Relaxed crystal structures

Co2TiSn (P4/mmm), relaxed in r2SCAN:
{"group": "P4/mmm", "cell": {"a": 3.115, "c": 5.916}, "sites": [["Ti", "1a", 0, 0, 0], ["Sn", "1b", 0, 0, 0.5], ["Co", "2h", 0.5, 0.5, 0.2283]]}

Gd2GaSn (Amm2), relaxed in r2SCAN:
{"group": "Amm2", "cell": {"a": 4.212, "b": 4.46, "c": 11.241}, "sites": [["Gd", "2a", 0, 0, 0], ["Gd", "2b", 0.5, 0, 0.2831], ["Ga", "2a", 0, 0, 0.7272], ["Sn", "2b", 0.5, 0, 0.569]]}
